Relaxed structures: Pnma IrSi(011) on Imma MgB7(011)

3 cells of IrSi(011) on 3 of MgB7(011), with [01-1] along [1-11]; the film is strained by +2.8% and −1.9% in the plane and +0.5% along its normal. The learned potential PET-MAD placed the film on the substrate, for up to three pairs of terminations. DFT then relaxed up to 6 Å on each side of the interface, with the rest of the substrate held and the rest of the film rigid, and the same atoms of each slab alone.

The interface (252 B, 48 Ir, 36 Mg and 48 Si atoms), relaxed in r2SCAN+rVV10:
384
Lattice="-2.9772 6.5951 0 -14.8862 -6.5951 0 0 0 43.2" pbc="T T F"
B -12.758 -4.416 6.993
B -11.058 -4.418 6.988
B -16.263 0.401 7.038
B -13.506 0.41 7.039
B -10.309 0.401 7.038
B -7.551 0.41 7.039
B -4.354 0.401 7.038
B -1.597 0.41 7.039
B -9.781 2.179 6.993
B -8.08 2.177 6.988
B -3.826 2.179 6.993
B -2.126 2.177 6.988
Mg -11.886 -2.177 7.136
Mg -5.931 -2.177 7.136
Mg -2.954 4.418 7.136
B -14.888 -0.608 7.278
B -8.934 -0.608 7.278
B -2.979 -0.608 7.278
B -14.885 -6.306 7.569
B -11.908 0.289 7.569
B -5.954 0.289 7.569
B -14.885 1.001 7.913
B -8.931 1.001 7.913
B -2.976 1.001 7.913
B -15.796 -3.606 7.965
B -13.976 -3.606 7.963
B -9.841 -3.606 7.965
B -10.999 2.99 7.963
B -6.864 2.989 7.965
B -5.044 2.99 7.963
B -14.884 -2.066 8.203
B -8.93 -2.066 8.203
B -5.953 4.529 8.203
B -14.887 -4.876 8.786
B -11.91 1.719 8.786
B -5.955 1.719 8.786
B -16.335 -2.499 9.246
B -13.434 -2.501 9.243
B -10.38 -2.499 9.246
B -7.48 -2.501 9.243
B -7.403 4.096 9.246
B -4.503 4.094 9.243
Mg -16.4 -0.088 9.336
Mg -13.374 -0.091 9.335
Mg -10.445 -0.088 9.336
Mg -7.42 -0.091 9.335
Mg -4.491 -0.088 9.336
Mg -1.465 -0.091 9.335
B -11.908 -1.728 9.379
B -5.954 -1.728 9.379
B -2.977 4.867 9.379
B -13.42 -4.229 9.631
B -10.398 -4.228 9.633
B -10.442 2.366 9.631
B -7.421 2.367 9.633
B -4.488 2.366 9.631
B -1.466 2.367 9.633
B -11.908 -5.122 9.678
B -8.931 1.473 9.678
B -2.977 1.473 9.678
B -14.885 -1.788 10.052
B -8.931 -1.788 10.052
B -5.953 4.807 10.052
B -14.886 -4.616 10.627
B -11.908 1.979 10.627
B -5.954 1.979 10.627
B -15.804 -3.074 10.899
B -13.966 -3.074 10.897
B -9.85 -3.074 10.899
B -8.012 -3.074 10.897
B -14.887 -0.208 10.94
B -8.932 -0.208 10.94
B -2.978 -0.208 10.94
B -6.872 3.521 10.899
B -5.034 3.521 10.897
B -11.909 -1.039 10.98
B -5.955 -1.039 10.98
B -2.977 5.556 10.98
B -14.886 -5.957 11.714
B -11.909 0.638 11.714
B -5.955 0.638 11.714
B -16.392 -0.431 11.835
B -13.38 -0.431 11.835
B -10.438 -0.431 11.835
B -7.426 -0.431 11.835
B -4.483 -0.431 11.835
B -1.471 -0.431 11.835
Mg -11.909 -4.718 11.889
Mg -8.932 1.877 11.889
Mg -2.977 1.877 11.889
B -12.836 -2.189 11.986
B -10.982 -2.189 11.986
B -6.881 -2.189 11.986
B -5.027 -2.189 11.986
B -3.904 4.406 11.986
B -2.05 4.406 11.986
B -13.959 -6.11 13.256
B -12.836 0.485 13.256
B -10.982 0.485 13.256
B -6.881 0.485 13.256
B -5.027 0.485 13.256
B -0.927 0.485 13.256
Mg -14.886 -3.581 13.352
Mg -8.932 -3.581 13.352
B -16.392 -1.274 13.406
B -13.38 -1.274 13.406
B -10.438 -1.274 13.406
B -7.426 -1.274 13.406
B -4.483 -1.274 13.406
Mg -5.955 3.014 13.352
B -4.448 5.321 13.406
B -11.909 -2.342 13.527
B -5.955 -2.342 13.527
B -2.977 4.253 13.527
B -14.886 -1.445 14.264
B -8.932 -1.445 14.264
B -11.909 -0.657 14.276
B -5.955 -0.657 14.276
B -5.955 5.15 14.264
B -2.977 5.938 14.276
B -12.836 -5.25 14.363
B -13.959 1.345 14.363
B -9.859 1.345 14.363
B -8.005 1.345 14.363
B -3.904 1.345 14.363
B -2.05 1.345 14.363
B -11.909 -3.718 14.596
B -8.932 2.877 14.596
B -2.977 2.877 14.596
B -14.886 0.075 15.217
B -8.932 0.075 15.217
B -2.977 0.075 15.217
B -13.38 -4.1 15.602
B -10.438 -4.1 15.602
B -14.886 -3.226 15.647
B -8.932 -3.226 15.647
B -10.403 2.495 15.602
B -7.461 2.495 15.602
B -4.448 2.495 15.602
B -1.506 2.495 15.602
B -5.955 3.369 15.647
Mg -16.375 -1.667 15.816
Mg -13.398 -1.667 15.816
Mg -10.42 -1.667 15.816
Mg -7.443 -1.667 15.816
Mg -4.466 -1.667 15.816
Mg -4.466 4.928 15.816
B -13.38 -5.83 16.03
B -11.909 -0.108 15.984
B -5.955 -0.109 15.984
B -13.415 0.765 16.03
B -10.403 0.765 16.03
B -7.461 0.765 16.03
B -4.448 0.765 16.03
B -1.506 0.765 16.03
B -2.977 6.487 15.984
B -11.909 -3.41 16.414
B -8.932 3.185 16.414
B -2.977 3.185 16.414
B -14.886 0.383 17.035
B -8.932 0.383 17.035
B -2.977 0.383 17.035
B -12.836 -4.68 17.269
B -10.982 -4.68 17.269
B -9.859 1.915 17.269
B -8.005 1.915 17.269
B -3.904 1.915 17.269
B -2.05 1.915 17.269
B -14.886 -2.678 17.356
B -8.932 -2.678 17.356
B -11.909 -1.889 17.368
B -5.955 -1.889 17.368
B -5.955 3.917 17.356
B -2.977 4.706 17.368
B -14.886 -0.992 18.104
B -8.932 -0.993 18.104
B -2.977 -0.993 18.104
B -16.357 -2.061 18.226
B -13.415 -2.061 18.226
B -10.403 -2.061 18.226
B -7.461 -2.061 18.226
B -7.426 4.534 18.226
B -4.483 4.534 18.226
Mg -14.886 -6.348 18.279
Mg -11.909 0.247 18.279
Mg -5.955 0.247 18.279
B -15.813 -3.82 18.376
B -13.959 -3.82 18.376
B -9.859 -3.82 18.376
B -10.982 2.775 18.376
B -6.881 2.775 18.376
B -5.027 2.775 18.376
B -15.813 -1.145 19.646
B -13.959 -1.145 19.646
B -9.859 -1.145 19.646
B -8.005 -1.145 19.646
B -3.904 -1.145 19.646
B -5.027 5.45 19.646
Mg -11.909 -5.212 19.743
Mg -8.932 1.384 19.743
Mg -2.977 1.383 19.743
B -16.357 -2.904 19.796
B -13.415 -2.904 19.796
B -10.403 -2.904 19.796
B -7.461 -2.904 19.796
B -7.426 3.691 19.796
B -4.483 3.691 19.796
B -14.886 -3.972 19.918
B -11.909 2.623 19.918
B -5.955 2.623 19.918
B -8.939 3.517 20.647
B -5.954 4.296 20.65
B -11.908 -3.065 20.671
B -14.893 -2.296 20.677
B -8.929 -2.311 20.663
B -12.832 -0.263 20.728
B -10.981 -0.268 20.737
B -6.884 -0.266 20.696
B -5.028 -0.27 20.693
B -2.971 3.528 20.672
B -16.937 -0.263 20.803
B -0.926 -0.253 20.755
B -5.957 1.251 20.932
B -14.89 -5.316 21.031
B -11.911 1.264 20.977
B -5.957 -1.542 21.535
B -11.902 -1.546 21.58
B -2.99 5.051 21.608
B -7.421 0.878 21.945
B -4.489 0.867 21.942
B -13.365 0.876 21.994
B -10.43 0.878 21.99
B -1.493 0.896 22.008
B -8.929 1.736 22.035
B -13.437 -5.724 22.096
B -2.994 1.75 22.074
B -11.91 -4.9 22.156
Mg -7.48 3.335 22.234
Mg -4.48 3.297 22.228
Mg -13.407 -3.313 22.255
Mg -10.437 -3.258 22.31
Mg -7.428 -3.271 22.265
B -8.923 -1.668 22.341
B -4.487 -0.864 22.343
Mg -1.548 3.343 22.341
B -5.969 4.871 22.3
B -14.894 -1.71 22.394
B -10.423 -0.851 22.4
B -13.345 -0.845 22.358
B -7.408 -0.834 22.354
B -4.463 5.738 22.364
B -16.416 -0.864 22.499
B -5.952 1.546 22.727
B -11.888 1.551 22.821
B -14.935 -5.045 22.915
B -5.948 -1.266 23.321
B -11.863 -1.266 23.384
B -3.04 5.302 23.44
B -5.036 0.264 23.547
B -12.764 0.308 23.611
B -10.952 0.273 23.628
B -6.825 0.316 23.587
B -1.017 0.274 23.645
B -17.056 0.265 23.741
B -5.989 3.013 23.743
B -8.895 2.23 23.786
B -11.897 -4.439 23.916
B -8.922 -3.604 23.911
B -14.913 -3.497 23.943
B -3.045 2.252 23.918
B -8.943 3.916 24.378
B -11.919 -2.67 24.506
Mg -13.969 -1.335 24.485
Mg -5.495 5.207 24.467
B -7.482 2.887 24.621
B -3.073 3.938 24.598
B -10.532 -3.671 24.683
Mg -8.038 -1.4 24.656
B -3.984 0.964 24.681
B -10.324 2.826 24.747
B -4.573 2.842 24.705
B -13.312 -3.736 24.796
B -9.73 1.013 24.775
B -2.143 0.977 24.838
B -7.92 1.122 24.755
B -1.652 2.813 24.819
B -13.787 0.974 24.896
B -12.802 -5.512 24.992
Si -17.291 0.057 25.99
Si -9.269 -4.1 26.116
Si -15.098 -2.969 26.075
Si -10.191 -0.502 26.145
Si -7.62 4.443 26.066
Si -5.209 1.484 26.205
Ir -3.413 -0.061 26.63
Ir -11.169 -2.605 26.658
Ir -15.045 -0.547 26.654
Ir -1.158 1.534 26.736
Ir -2.418 4.381 26.694
Ir -7.388 2.162 26.817
Ir -5.085 3.777 26.82
Ir -12.443 0.223 26.921
Ir -10.157 1.819 26.879
Ir -13.372 -4.339 26.966
Ir -6.188 -0.564 26.993
Ir -8.519 -2.003 27.219
Si -13.308 -1.957 27.684
Si -4.176 5.863 27.675
Si -8.401 0.271 27.805
Si -14.156 1.634 27.781
Si -3.364 2.233 27.763
Si -9.173 3.775 27.835
Si -15.785 -1.493 28.779
Si -14.944 -5.126 28.87
Si -9.998 -2.857 28.912
Si -4.93 -0.598 28.906
Si -10.899 0.736 28.906
Si -5.863 2.897 28.878
Ir -11.765 -1.385 29.546
Ir -1.818 2.993 29.545
Ir -5.749 5.2 29.451
Ir -15.702 0.784 29.566
Ir -6.816 0.861 29.599
Ir -10.74 3.027 29.616
Ir -14.009 -2.996 29.726
Ir -3.082 5.824 29.829
Ir -9.097 -0.706 29.916
Ir -13.055 1.496 29.919
Ir -4.097 1.478 29.949
Ir -8.059 3.716 29.935
Si -14.006 -0.682 30.61
Si -1.866 0.731 30.641
Si -4.029 3.79 30.648
Si -11.87 -3.636 30.66
Si -6.866 -1.398 30.652
Si -9.012 1.615 30.664
Si -15.593 -3.623 31.711
Si -10.631 -1.425 31.711
Si -16.415 -0.035 31.712
Si -5.669 0.773 31.711
Si -11.453 2.164 31.712
Si -6.491 4.362 31.712
Ir -13.399 -4.364 32.521
Ir -8.437 -2.165 32.521
Ir -12.365 0.047 32.512
Ir -3.475 0.033 32.521
Ir -7.403 2.246 32.512
Ir -2.441 4.444 32.512
Ir -10.73 -3.66 32.74
Ir -14.672 -1.452 32.739
Ir -5.768 -1.462 32.74
Ir -9.71 0.746 32.739
Ir -0.806 0.736 32.74
Ir -4.747 2.945 32.739
Si -12.5 -2.217 33.532
Si -7.538 -0.018 33.532
Si -14.581 0.818 33.538
Si -2.575 2.18 33.532
Si -9.619 3.017 33.538
Si -4.657 5.215 33.538
Si -14.145 -5.172 34.677
Si -9.183 -2.974 34.677
Si -16.228 -2.13 34.67
Si -4.221 -0.775 34.677
Si -11.266 0.068 34.67
Si -6.304 2.267 34.67
Ir -14.01 -2.816 35.368
Ir -9.048 -0.617 35.368
Ir -13.128 1.533 35.381
Ir -4.085 1.581 35.368
Ir -8.166 3.731 35.381
Ir -3.204 5.929 35.381
Ir -11.332 -2.226 35.566
Ir -15.356 -0.051 35.573
Ir -6.37 -0.027 35.566
Ir -10.394 2.147 35.573
Ir -1.408 2.171 35.566
Ir -5.432 4.346 35.573
Si -12.32 -4.338 36.177
Si -7.358 -2.139 36.177
Si -13.108 -0.737 36.176
Si -2.396 0.059 36.177
Si -8.146 1.461 36.176
Si -3.183 3.66 36.176

The strained slab of Pnma IrSi(011) alone (48 Ir and 48 Si atoms), relaxed in r2SCAN+rVV10:
96
Lattice="-2.9772 6.5951 0 -14.8862 -6.5951 0 0 0 23.04" pbc="T T F"
Si -15.171 -2.81 6.599
Si -10.209 -0.612 6.599
Si -17.318 0.202 6.6
Si -5.247 1.587 6.599
Si -12.356 2.4 6.601
Si -7.394 4.598 6.6
Ir -11.175 -2.734 7.147
Ir -15.074 -0.505 7.135
Ir -6.212 -0.536 7.147
Ir -10.111 1.694 7.135
Ir -1.25 1.662 7.147
Ir -5.149 3.892 7.135
Ir -13.453 -4.314 7.35
Ir -8.49 -2.116 7.349
Ir -12.366 0.125 7.332
Ir -3.528 0.082 7.35
Ir -7.404 2.324 7.332
Ir -2.442 4.522 7.332
Si -13.314 -1.96 8.028
Si -8.352 0.238 8.028
Si -14.227 1.584 8.037
Si -3.39 2.437 8.028
Si -9.265 3.783 8.037
Si -4.303 5.981 8.037
Si -15.01 -4.876 9.202
Si -10.048 -2.677 9.202
Si -15.869 -1.299 9.192
Si -5.086 -0.479 9.202
Si -10.907 0.9 9.193
Si -5.945 3.098 9.193
Ir -12.818 -5.599 9.994
Ir -7.855 -3.401 9.994
Ir -11.824 -1.203 9.991
Ir -2.893 -1.203 9.994
Ir -6.862 0.996 9.991
Ir -1.9 3.194 9.991
Ir -14.105 -2.75 10.204
Ir -9.142 -0.552 10.204
Ir -4.18 1.646 10.204
Ir -13.111 1.655 10.215
Ir -8.149 3.853 10.215
Ir -3.187 6.052 10.215
Si -11.898 -3.452 10.989
Si -6.936 -1.254 10.989
Si -14.058 -0.45 10.985
Si -1.974 0.944 10.989
Si -9.096 1.749 10.985
Si -4.134 3.947 10.985
Si -15.677 -3.438 12.071
Si -10.715 -1.24 12.071
Si -16.499 0.15 12.072
Si -5.753 0.958 12.071
Si -11.537 2.349 12.072
Si -6.575 4.547 12.072
Ir -13.483 -4.179 12.881
Ir -8.521 -1.98 12.881
Ir -12.449 0.232 12.872
Ir -3.558 0.218 12.881
Ir -7.487 2.431 12.872
Ir -2.525 4.629 12.872
Ir -10.814 -3.476 13.1
Ir -14.755 -1.267 13.099
Ir -5.852 -1.277 13.1
Ir -9.793 0.931 13.099
Ir -0.89 0.921 13.1
Ir -4.831 3.129 13.099
Si -12.584 -2.032 13.892
Si -7.621 0.167 13.892
Si -14.665 1.003 13.898
Si -2.659 2.365 13.892
Si -9.703 3.202 13.898
Si -4.741 5.4 13.898
Si -14.229 -4.987 15.037
Si -9.267 -2.789 15.037
Si -16.312 -1.945 15.03
Si -4.305 -0.591 15.037
Si -11.349 0.253 15.03
Si -6.387 2.451 15.03
Ir -14.093 -2.631 15.728
Ir -9.131 -0.432 15.728
Ir -13.212 1.718 15.741
Ir -4.169 1.766 15.728
Ir -8.25 3.916 15.741
Ir -3.288 6.114 15.741
Ir -11.416 -2.041 15.925
Ir -15.44 0.134 15.933
Ir -6.454 0.158 15.925
Ir -10.478 2.332 15.933
Ir -1.492 2.356 15.925
Ir -5.516 4.531 15.933
Si -12.404 -4.153 16.537
Si -7.442 -1.954 16.537
Si -13.191 -0.552 16.536
Si -2.48 0.244 16.537
Si -8.229 1.646 16.536
Si -3.267 3.845 16.536
